Relaxed structures: Fm-3m Fe3Al(100) on Fm-3m TiN(100)

1 cell of Fe3Al(100) on 2 of TiN(100), with [01-1] along [001]; the film is strained by +4.0% and +4.0% in the plane and −4.4% along its normal. The learned potential PET-MAD placed the film on the substrate, for up to three pairs of terminations. DFT then relaxed up to 6 Å on each side of the interface, with the rest of the substrate held and the rest of the film rigid, and the same atoms of each slab alone.

The interface (4 Al, 12 Fe, 12 N and 12 Ti atoms), relaxed in r2SCAN+rVV10:
40
Lattice="2.9929 2.9929 0 -2.9929 2.9929 0 0 0 35.84" pbc="T T F"
N -2.991 2.993 6.894
N 0.001 2.993 6.894
Ti -1.496 4.487 7.077
Ti 1.497 4.487 7.077
Ti -0.002 2.991 9.078
Ti 2.991 2.991 9.078
N -1.497 4.488 9.058
N 1.496 4.488 9.058
Ti 1.494 1.496 11.158
N 0 2.992 11.187
Ti 1.494 4.489 11.158
N 0 5.984 11.187
N 1.495 1.496 13.287
Ti -0.002 2.993 13.292
Ti 2.991 2.993 13.293
N 1.495 4.489 13.287
Ti 1.495 1.497 15.408
N -0.001 2.994 15.447
N 2.991 2.994 15.446
Ti 1.495 4.49 15.408
N -1.498 1.498 17.473
N 1.495 1.498 17.473
Ti -0.001 0.001 17.593
Ti -0.001 2.994 17.614
Fe -1.497 1.499 19.372
Fe 1.497 1.499 19.372
Al 0 0.003 20.692
Fe 0 2.996 20.698
Fe -1.496 1.5 22.049
Fe 1.497 1.5 22.049
Fe 0 0.004 23.406
Al 0.001 2.997 23.403
Fe -1.496 1.5 24.73
Fe 1.497 1.5 24.73
Al 0.001 0.004 26.105
Fe 0.001 2.997 26.105
Fe -1.496 1.5 27.48
Fe 1.497 1.5 27.48
Fe 0.001 0.004 28.855
Al 0.001 2.997 28.855

The strained slab of Fm-3m Fe3Al(100) alone (4 Al and 12 Fe atoms), relaxed in r2SCAN+rVV10:
16
Lattice="2.9929 2.9929 0 -2.9929 2.9929 0 0 0 23.04" pbc="T T F"
Fe -1.489 4.491 6.765
Fe 1.493 4.491 6.765
Al 0.002 0.005 8.19
Fe 0.002 2.996 8.158
Fe -1.495 1.5 9.521
Fe 1.499 1.5 9.521
Fe 0.002 0.003 10.858
Al 0.002 2.996 10.872
Fe -1.494 1.5 12.207
Fe 1.499 1.5 12.207
Al 0.002 0.003 13.583
Fe 0.002 2.996 13.583
Fe -1.494 1.5 14.958
Fe 1.499 1.5 14.958
Fe 0.002 0.003 16.333
Al 0.002 2.996 16.333
